Relaxed structures: I4/mmm Sr2TiO4(110) on R-3 Ba2BiSbO6(10-14)

3 cells of Sr2TiO4(110) on 2 of Ba2BiSbO6(10-14), with [3-31] along [3-2-1-1]; the film is strained by +3.8% and −3.5% in the plane and +0.5% along its normal. The learned potential PET-MAD placed the film on the substrate, for up to three pairs of terminations. DFT then relaxed up to 6 Å on each side of the interface, with the rest of the substrate held and the rest of the film rigid, and the same atoms of each slab alone.

The interface (24 Ba, 12 Bi, 156 O, 12 Sb, 42 Sr and 21 Ti atoms), relaxed in r2SCAN+rVV10:
267
Lattice="6.0659 8.5422 0 -6.0659 8.5422 0 0 0 50.4" pbc="T T F"
O 0.736 4.128 6.758
O -1.693 8.415 6.781
O 4.372 8.415 6.781
O 0.736 12.67 6.758
Bi 2.575 4.116 7.625
Bi 2.575 12.658 7.625
Ba -0.309 1.985 7.75
Ba -0.309 10.528 7.75
Ba -0.364 6.211 7.787
Ba -0.364 14.753 7.787
O -3.215 6.398 8.03
O 2.851 6.399 8.03
Sb -3.14 8.392 8.008
Sb 2.926 8.392 8.008
O -3.366 10.375 8.002
O 2.7 10.375 8.002
O -5.016 8.336 8.581
O 1.05 8.336 8.581
O -1.263 3.992 9.301
O -1.263 12.534 9.301
O 1.66 4.204 9.605
O 1.66 12.746 9.605
O -2.112 8.436 9.667
O 3.954 8.436 9.667
Sb -0.008 4.117 10.787
O -0.201 6.109 10.796
Bi -0.045 8.407 10.827
Ba -3.068 10.631 10.845
Ba 2.998 10.631 10.845
Sb -0.008 12.659 10.787
O -0.201 14.651 10.796
Bi -0.045 16.949 10.827
O 0.227 2.135 10.868
Ba -3.036 6.146 10.851
Ba 3.03 6.146 10.851
O 0.227 10.677 10.868
O -1.538 3.924 12.074
O -1.538 12.466 12.074
O -4.283 8.226 12.277
O 1.783 8.226 12.277
O 1.25 4.332 12.36
O 1.25 12.874 12.36
O -1.495 8.635 12.562
O 4.571 8.635 12.562
Ba 0 2.033 13.812
Ba 0 6.291 13.831
O -2.745 6.456 13.842
O 3.321 6.456 13.842
Sb -3.033 8.433 13.822
Sb 3.033 8.433 13.822
O -3.321 10.41 13.801
O 2.745 10.41 13.801
Ba 0 10.575 13.812
Bi -3.033 12.704 13.822
Bi 3.033 12.704 13.822
Ba 0 14.833 13.831
O -4.571 8.231 15.081
O 1.495 8.231 15.081
O -1.25 3.991 15.284
O -1.25 12.534 15.284
O -1.783 8.64 15.367
O 4.283 8.64 15.367
O 1.538 4.4 15.569
O 1.538 12.942 15.569
O 0.288 2.221 16.849
Sb 0 4.198 16.829
O -0.288 6.175 16.808
Ba -3.033 6.34 16.819
Ba 3.033 6.34 16.819
Bi 0 8.469 16.829
Ba -3.033 10.598 16.838
Ba 3.033 10.598 16.838
O 0.288 10.763 16.849
Sb 0 12.741 16.829
O -0.288 14.717 16.808
Bi 0 17.012 16.829
O -1.538 3.996 18.088
O -1.538 12.539 18.088
O -4.283 8.299 18.291
O 1.783 8.299 18.291
O 1.25 4.405 18.374
O 1.25 12.947 18.374
O -1.495 8.708 18.576
O 4.571 8.708 18.576
Ba 0.028 6.399 19.79
O -2.778 6.51 19.764
Sb -3.026 8.5 19.819
O -3.337 10.474 19.774
O 2.806 10.472 19.834
Ba 0.025 10.619 19.789
Bi -3.023 12.784 19.77
Bi 3.045 12.762 19.783
O 3.218 6.522 19.864
Sb 3.058 8.505 19.881
Ba -0.003 14.936 19.916
Ba -0.027 2.047 19.962
O 1.398 8.378 21.112
O -1.219 4.208 21.219
O -4.516 8.312 21.202
O -1.156 12.704 21.199
O -1.736 8.669 21.312
O 4.288 8.606 21.43
O 1.599 4.257 21.596
O 1.582 13.143 21.659
O 0.052 6.321 22.523
Ba -2.752 6.382 22.524
O 0.458 10.767 22.47
Ba -3.061 10.729 22.552
Sb 0.02 4.364 22.817
Ba 3.063 6.231 22.849
Sb 0.043 12.674 22.812
Bi 0.23 8.568 22.869
Ba 3.198 10.838 22.874
O 0.007 2.391 22.969
O -0.326 14.712 23.053
Bi -5.803 8.283 23.235
O -1.521 12.438 23.923
O -1.526 4.457 23.998
O 1.882 8.388 24.224
O 1.358 4.548 24.402
O 1.317 12.602 24.449
O -4.228 7.231 24.475
O -4.036 9.997 24.77
O 5.775 8.502 25.524
Sr -0.139 2.63 25.584
O 3.35 10.955 25.676
Sr -0.149 14.358 25.699
Sr -2.592 5.644 25.944
O 3.423 5.865 25.892
Ti -4.159 8.564 25.876
Ti 1.527 5.545 26.028
Ti 1.553 11.437 25.985
Sr -2.525 11.553 25.963
Sr 3.398 8.467 26.108
O -0.258 5.978 26.21
Sr -0.082 8.477 26.222
O -0.224 10.957 26.163
O -2.417 8.274 26.297
O 1.584 4.167 27.22
O 1.683 12.749 27.232
O -4.577 7.007 27.306
O 1.689 7.097 27.399
O -4.505 9.857 27.378
O 1.717 9.869 27.415
Ti 1.6 2.722 28.685
O -0.315 2.799 28.745
O -2.528 5.619 28.674
Ti 1.676 8.486 28.743
Sr 5.987 8.498 28.748
O -2.525 11.38 28.655
O -0.314 14.045 28.725
Ti 1.592 14.237 28.669
Sr 3.37 5.63 28.754
Sr -0.122 5.658 28.772
Sr -2.678 8.458 28.763
O -0.291 8.486 28.815
O 3.636 8.458 28.816
Sr -0.109 11.316 28.768
Sr 3.368 11.329 28.774
O 1.627 4.212 30.065
O 1.656 7.043 30.126
O -4.456 7.052 30.071
O -4.415 9.907 30.095
O 1.653 9.9 30.131
O 1.653 12.73 30.076
Sr -0.099 2.789 31.471
Sr -2.689 5.617 31.471
O -0.295 5.649 31.47
Ti 1.638 5.627 31.47
O 3.572 5.609 31.469
Ti -4.428 8.474 31.47
O -2.494 8.456 31.469
Sr -0.099 8.484 31.471
Sr 3.377 8.465 31.471
O 5.771 8.496 31.47
Sr -2.689 11.312 31.471
O -0.295 11.344 31.47
Ti 1.638 11.321 31.47
O 3.572 11.304 31.469
Sr -0.099 14.179 31.471
O 1.638 4.204 32.848
O -4.428 7.051 32.848
O 1.639 7.051 32.848
O -4.427 9.898 32.848
O 1.638 9.899 32.848
O 1.639 12.746 32.848
O -0.295 2.802 34.227
Ti 1.638 2.779 34.227
O -2.494 5.609 34.226
Sr -0.099 5.636 34.228
Sr 3.377 5.617 34.228
Sr -2.689 8.465 34.228
O -0.295 8.496 34.227
Ti 1.638 8.474 34.227
O 3.572 8.456 34.226
Sr 5.967 8.484 34.228
O -2.494 11.304 34.226
Sr -0.099 11.331 34.228
Sr 3.377 11.312 34.228
O -0.295 14.191 34.227
Ti 1.638 14.169 34.227
O 1.639 4.204 35.606
O -4.427 7.051 35.606
O 1.638 7.051 35.605
O -4.428 9.899 35.605
O 1.639 9.898 35.606
O 1.638 12.746 35.605
Sr -0.099 2.789 36.986
Sr -2.689 5.617 36.986
O -0.295 5.649 36.984
Ti 1.638 5.627 36.985
O 3.572 5.609 36.984
Ti -4.428 8.474 36.985
O -2.494 8.456 36.984
Sr -0.099 8.484 36.986
Sr 3.377 8.465 36.986
O 5.771 8.496 36.984
Sr -2.689 11.312 36.986
O -0.295 11.344 36.984
Ti 1.638 11.321 36.985
O 3.572 11.304 36.984
Sr -0.099 14.179 36.986
O 1.647 7.037 38.334
O -4.419 9.885 38.334
O 1.647 12.732 38.334
O 1.629 4.195 38.373
O -4.437 7.042 38.373
O 1.629 9.889 38.373
Sr 3.353 5.645 39.723
Sr -0.076 5.655 39.721
Sr -2.713 8.492 39.723
Sr 5.99 8.503 39.721
Sr 3.353 11.34 39.723
Sr -0.075 11.35 39.721
O -0.318 2.727 39.775
Ti 1.637 2.847 39.766
O -2.469 5.585 39.773
O -0.318 8.421 39.775
O 3.597 8.433 39.773
Ti 1.637 8.542 39.766
O -2.469 11.28 39.773
O -0.318 14.116 39.775
Ti 1.637 14.236 39.766
O 1.64 6.993 41.034
O -4.426 9.841 41.034
O 1.64 12.688 41.034
O 1.636 4.099 41.133
O -4.43 6.946 41.133
O 1.636 9.793 41.133
Sr -0.19 2.99 42.476
Sr -2.597 5.837 42.465
Sr -0.19 8.684 42.476
Sr 3.469 8.684 42.465
Sr -2.597 11.531 42.465
Sr -0.19 14.379 42.476
O -0.166 5.473 42.633
O 3.447 5.473 42.626
Ti 1.64 6.051 42.603
O -2.619 8.32 42.626
O 5.9 8.321 42.633
Ti -4.426 8.899 42.603
O -0.166 11.168 42.633
O 3.447 11.168 42.626
Ti 1.64 11.746 42.603
O 1.641 7.506 43.625
O -4.425 10.354 43.625
O 1.641 13.201 43.625

The strained slab of I4/mmm Sr2TiO4(110) alone (84 O, 42 Sr and 21 Ti atoms), relaxed in r2SCAN+rVV10:
147
Lattice="6.0659 8.5422 0 -6.0659 8.5422 0 0 0 32" pbc="T T F"
O 1.646 7.49 6.62
O -4.423 10.337 6.62
O 1.644 13.184 6.62
O -0.169 5.476 7.633
O 3.459 5.469 7.626
Ti 1.647 6.038 7.641
O -2.607 8.319 7.626
O 5.896 8.321 7.632
Ti -4.421 8.885 7.641
O -0.169 11.169 7.631
O 3.459 11.167 7.628
Ti 1.645 11.732 7.641
Sr -0.183 2.978 7.771
Sr -2.595 5.825 7.77
Sr -0.183 8.671 7.77
Sr 3.472 8.673 7.77
Sr -2.594 11.518 7.77
Sr -0.183 14.366 7.771
O 1.644 4.1 9.095
O -4.421 6.947 9.095
O 1.644 9.795 9.095
O 1.653 6.994 9.2
O -4.416 9.841 9.2
O 1.649 12.689 9.2
O -0.314 2.725 10.447
O -0.314 8.418 10.446
O -0.314 14.116 10.448
Ti 1.644 2.85 10.465
O -2.462 5.584 10.451
Sr 3.363 5.649 10.513
Sr -0.073 5.664 10.511
O 3.604 8.434 10.453
Sr -2.703 8.498 10.512
Ti 1.645 8.545 10.465
Sr 5.993 8.51 10.511
O -2.462 11.28 10.452
Sr 3.363 11.345 10.512
Sr -0.074 11.358 10.511
Ti 1.645 14.239 10.465
O 1.636 4.196 11.856
O -4.43 7.043 11.857
O 1.652 7.041 11.898
O -4.414 9.888 11.898
O 1.635 9.891 11.856
O 1.652 12.736 11.898
Sr -0.094 2.791 13.246
Sr -2.684 5.619 13.246
Ti 1.644 5.628 13.245
O 3.578 5.611 13.244
O -0.289 5.651 13.245
Ti -4.422 8.476 13.245
O -2.488 8.458 13.244
Sr -0.094 8.486 13.246
Sr 3.382 8.466 13.246
O 5.777 8.498 13.245
Sr -2.684 11.314 13.246
O -0.289 11.345 13.245
Ti 1.644 11.323 13.245
O 3.578 11.305 13.244
Sr -0.094 14.18 13.246
O 1.644 4.206 14.623
O -4.422 7.053 14.623
O 1.645 7.052 14.623
O -4.421 9.9 14.623
O 1.644 9.9 14.623
O 1.645 12.747 14.623
O -0.289 2.803 16.002
Ti 1.644 2.781 16.003
O -2.488 5.611 16.001
Sr -0.094 5.638 16.003
Sr 3.382 5.619 16.003
Sr -2.684 8.466 16.003
O -0.289 8.498 16.002
Ti 1.644 8.476 16.003
O 3.578 8.458 16.001
Sr 5.972 8.486 16.003
O -2.488 11.306 16.001
Sr -0.094 11.333 16.003
Sr 3.382 11.314 16.003
O -0.289 14.193 16.002
Ti 1.644 14.17 16.003
O 1.645 4.205 17.381
O -4.421 7.053 17.381
O 1.644 7.053 17.381
O -4.422 9.9 17.381
O 1.645 9.9 17.381
O 1.644 12.748 17.381
Sr -0.094 2.791 18.761
Sr -2.684 5.619 18.761
Ti 1.644 5.628 18.76
O 3.578 5.611 18.759
O -0.289 5.651 18.759
Ti -4.422 8.476 18.76
O -2.488 8.458 18.759
Sr -0.094 8.486 18.761
Sr 3.382 8.466 18.761
O 5.777 8.498 18.759
Sr -2.684 11.314 18.761
O -0.289 11.345 18.759
Ti 1.644 11.323 18.76
O 3.578 11.305 18.759
Sr -0.094 14.18 18.761
O 1.634 4.196 20.148
O -4.432 7.044 20.148
O 1.653 7.039 20.109
O -4.413 9.886 20.109
O 1.634 9.891 20.148
O 1.653 12.734 20.109
Ti 1.643 2.848 21.541
O -2.464 5.587 21.548
Sr 3.358 5.646 21.498
Sr -0.07 5.657 21.496
O 3.602 8.434 21.548
Sr -2.708 8.494 21.498
Ti 1.643 8.543 21.541
Sr 5.996 8.504 21.496
O -2.464 11.282 21.548
Sr 3.358 11.341 21.498
Sr -0.07 11.352 21.496
Ti 1.643 14.238 21.541
O -0.313 2.728 21.55
O -0.313 8.423 21.55
O -0.313 14.118 21.55
O 1.645 6.995 22.809
O -4.421 9.842 22.809
O 1.645 12.69 22.809
O 1.641 4.1 22.908
O -4.425 6.948 22.908
O 1.641 9.795 22.908
Sr -2.591 5.838 24.24
Sr 3.475 8.685 24.24
Sr -2.591 11.533 24.24
Sr -0.185 2.991 24.251
Sr -0.185 8.686 24.251
Sr -0.184 14.381 24.251
O -0.16 5.475 24.408
O 3.452 5.475 24.401
Ti 1.645 6.053 24.378
O -2.614 8.322 24.401
O 5.906 8.322 24.408
Ti -4.42 8.9 24.378
O -0.16 11.17 24.408
O 3.452 11.169 24.401
Ti 1.645 11.748 24.378
O 1.646 7.508 25.4
O -4.42 10.355 25.4
O 1.646 13.203 25.4

The interface (24 Ba, 12 Bi, 156 O, 12 Sb, 42 Sr and 21 Ti atoms), relaxed in r2SCAN+rVV10:
267
Lattice="6.0659 8.5422 0 -6.0659 8.5422 0 0 0 50.4" pbc="T T F"
O -0.67 4.119 6.648
O -0.67 12.661 6.648
O -4.371 8.339 6.692
O 1.695 8.339 6.692
Bi -2.518 4.129 7.49
Bi -2.518 12.672 7.49
Ba 0.396 2.036 7.731
Ba 0.324 6.268 7.733
Ba 0.396 10.578 7.731
Ba 0.323 14.81 7.733
O -2.634 6.407 7.914
O 3.432 6.407 7.914
Sb -2.91 8.389 7.906
Sb 3.156 8.389 7.906
O -2.873 10.387 7.922
O 3.193 10.387 7.922
O -1.05 8.485 8.523
O 5.016 8.485 8.523
O -1.553 4.008 9.408
O 1.39 4.275 9.416
O -1.553 12.55 9.408
O 1.39 12.817 9.416
O -3.967 8.314 9.543
O 2.099 8.314 9.543
O 0.227 2.156 10.781
Sb -0.019 4.146 10.759
Ba -3.019 6.1 10.763
O -0.244 6.135 10.801
Ba 3.047 6.1 10.763
Bi 0.089 8.407 10.791
Ba -3.025 10.616 10.762
Ba 3.041 10.616 10.762
O 0.227 10.699 10.781
Sb -0.019 12.688 10.759
O -0.244 14.678 10.801
Bi 0.089 16.949 10.791
O -1.538 3.924 12.044
O -1.538 12.466 12.044
O -4.283 8.226 12.246
O 1.783 8.226 12.246
O 1.25 4.332 12.329
O 1.25 12.874 12.329
O -1.495 8.635 12.532
O 4.571 8.635 12.532
Ba 0 2.033 13.782
Ba 0 6.291 13.8
O -2.745 6.456 13.812
O 3.321 6.456 13.812
Sb -3.033 8.433 13.791
Sb 3.033 8.433 13.791
O -3.321 10.41 13.771
O 2.745 10.41 13.771
Ba 0 10.575 13.782
Bi -3.033 12.704 13.791
Bi 3.033 12.704 13.791
Ba 0 14.833 13.8
O -4.571 8.231 15.051
O 1.495 8.231 15.051
O -1.25 3.991 15.253
O -1.783 8.64 15.336
O 4.283 8.64 15.336
O -1.25 12.534 15.253
O 1.538 4.4 15.539
O 1.538 12.942 15.539
O 0.288 2.221 16.819
Sb 0 4.198 16.798
O -0.288 6.175 16.778
Ba -3.033 6.34 16.789
Ba 3.033 6.34 16.789
Bi 0 8.469 16.798
Ba -3.033 10.598 16.807
Ba 3.033 10.598 16.807
O 0.288 10.763 16.819
Sb 0 12.741 16.798
O -0.288 14.717 16.778
Bi 0 17.012 16.798
O -1.538 3.996 18.058
O -1.538 12.539 18.058
O 1.25 4.405 18.343
O -4.283 8.299 18.26
O 1.783 8.299 18.26
O 1.25 12.947 18.343
O -1.495 8.708 18.546
O 4.571 8.708 18.546
Ba 0.014 6.423 19.688
O 3.297 6.502 19.729
O 2.706 10.489 19.736
Bi 2.943 4.238 19.776
O -2.775 6.503 19.752
Sb -3.037 8.473 19.829
Sb 3.024 8.498 19.801
O -3.232 10.464 19.774
Ba -0.078 10.637 19.792
Bi 2.992 12.775 19.788
Ba 0.008 15.075 19.808
Ba -0.04 2.037 19.972
O 1.513 8.287 21.097
O -4.472 8.365 21.155
O 1.162 13.075 21.185
O 1.236 4.283 21.315
O 4.337 8.659 21.288
O -1.663 8.705 21.385
O -1.584 12.727 21.672
O -1.482 3.685 21.778
O -0.689 6.231 22.166
O 0.003 10.702 22.543
Ba 3.263 6.413 22.572
Ba 2.709 10.465 22.578
Ba -3.074 10.725 22.628
Sb 0.096 12.619 22.763
Sb -0.036 4.479 22.893
Ba -3.317 6.225 22.913
Bi -0.287 8.167 22.907
O 0.533 2.645 23.536
O -0.337 14.323 23.537
Bi -0.381 0.583 23.752
O 1.724 12.502 23.796
O 1.377 5.331 23.913
O -1.355 4.87 24.515
O -1.778 7.757 24.516
O 4.001 7.726 24.738
O 4.229 10.37 24.661
O -1.925 10.646 24.851
O 0.237 0.451 25.785
Ti -1.655 6.202 25.882
O -3.619 6.303 25.948
Sr -0.022 3.266 26.02
Sr 2.437 12.071 26.043
Sr -0.055 14.794 26.016
Sr 2.325 6.136 26.098
Sr -3.467 8.986 26.127
Ti 3.907 9.069 26.124
Sr -0.173 9.159 26.209
Ti -1.871 11.817 26.222
O 0.072 6.645 26.345
O 2.153 9.326 26.306
O 0 12.162 26.272
O 2.326 3.611 26.358
O -1.751 4.824 27.308
O 4.326 10.539 27.414
O -1.845 13.582 27.371
O -1.906 7.77 27.505
O 4.202 7.772 27.458
O -1.841 10.57 27.55
Ti -1.81 3.42 28.782
Sr -3.558 6.233 28.761
Sr -0.116 6.276 28.835
Ti 4.215 6.265 28.794
O -3.814 9.206 28.835
O 2.312 12.024 28.762
O 0.109 14.913 28.829
Sr -0.127 0.54 28.877
O 0.09 3.468 28.889
O 2.279 6.336 28.872
Ti -1.875 9.068 28.893
Sr 2.45 9.127 28.922
O 0.066 9.178 28.884
Sr -3.609 11.975 28.897
Sr -0.085 11.984 28.867
O -1.867 4.887 30.17
O -1.867 7.715 30.228
O 4.21 7.734 30.225
O 4.207 10.573 30.19
O -1.828 13.407 30.176
O -1.871 10.56 30.251
O 0.079 0.573 31.584
Sr -0.116 3.433 31.585
O 2.278 3.46 31.584
O -3.788 6.308 31.584
Ti -1.854 6.29 31.585
O 0.079 6.268 31.584
Sr 2.474 6.3 31.585
Sr -3.592 9.147 31.585
Sr -0.116 9.128 31.585
Ti 4.212 9.138 31.585
O 2.278 9.155 31.584
Ti -1.854 11.985 31.585
O 0.079 11.963 31.584
Sr 2.474 11.994 31.585
Sr -0.116 14.822 31.585
O -1.855 4.866 32.963
O -1.854 7.713 32.963
O 4.211 7.713 32.963
O -1.855 10.561 32.963
O 4.212 10.56 32.963
O -1.854 13.408 32.963
Sr -0.116 0.586 34.343
Ti -1.854 3.443 34.342
O 0.079 3.42 34.341
Sr -3.592 6.3 34.343
Sr -0.116 6.28 34.343
O 2.278 6.308 34.341
Ti 4.212 6.29 34.342
Ti -1.854 9.138 34.342
O 0.079 9.115 34.341
Sr 2.474 9.147 34.343
O -3.788 9.155 34.341
Sr -3.592 11.995 34.343
Sr -0.116 11.975 34.343
O 2.278 12.003 34.341
O 0.079 14.81 34.341
O -1.854 4.865 35.72
O -1.855 7.713 35.72
O 4.212 7.713 35.72
O -1.854 10.56 35.72
O 4.211 10.561 35.72
O -1.855 13.408 35.72
O 0.079 0.573 37.099
Sr -0.116 3.433 37.1
O 2.278 3.46 37.098
O -3.788 6.308 37.098
Ti -1.854 6.29 37.099
O 0.079 6.268 37.099
Sr 2.474 6.3 37.1
Sr -3.592 9.147 37.1
Sr -0.116 9.128 37.1
Ti 4.212 9.138 37.099
O 2.278 9.155 37.098
Ti -1.854 11.985 37.099
O 0.079 11.963 37.099
Sr 2.474 11.994 37.1
Sr -0.116 14.822 37.1
O -1.863 4.879 38.448
O 4.203 7.727 38.448
O -1.863 10.574 38.448
O -1.844 7.722 38.488
O 4.222 10.57 38.488
O -1.844 13.417 38.488
Sr -0.14 0.567 39.835
Sr -3.569 6.272 39.837
Sr -0.14 6.261 39.835
Sr 2.497 9.119 39.837
Sr -3.568 11.967 39.837
Sr -0.14 11.956 39.835
Ti -1.853 3.375 39.88
O 0.103 3.496 39.889
Ti 4.213 6.223 39.88
O 2.253 6.331 39.887
Ti -1.853 9.07 39.88
O -3.812 9.179 39.887
O 0.102 9.19 39.889
O 2.254 12.026 39.887
O 0.102 14.885 39.889
O -1.855 4.923 41.149
O 4.211 7.771 41.149
O -1.855 10.618 41.149
O -1.851 7.818 41.247
O 4.215 10.665 41.247
O -1.851 13.513 41.247
Sr -0.026 3.232 42.59
Sr 2.381 6.08 42.579
Sr -3.685 8.928 42.579
Sr -0.026 8.927 42.59
Sr 2.381 11.775 42.579
Sr -0.026 14.622 42.59
O -0.05 0.749 42.748
O 2.403 3.596 42.74
Ti -1.856 5.865 42.717
O -3.662 6.444 42.74
O -0.05 6.444 42.748
Ti 4.21 8.713 42.717
O 2.403 9.291 42.74
Ti -1.856 11.56 42.717
O -0.05 12.138 42.748
O -1.856 4.41 43.739
O 4.21 7.258 43.739
O -1.856 10.105 43.739
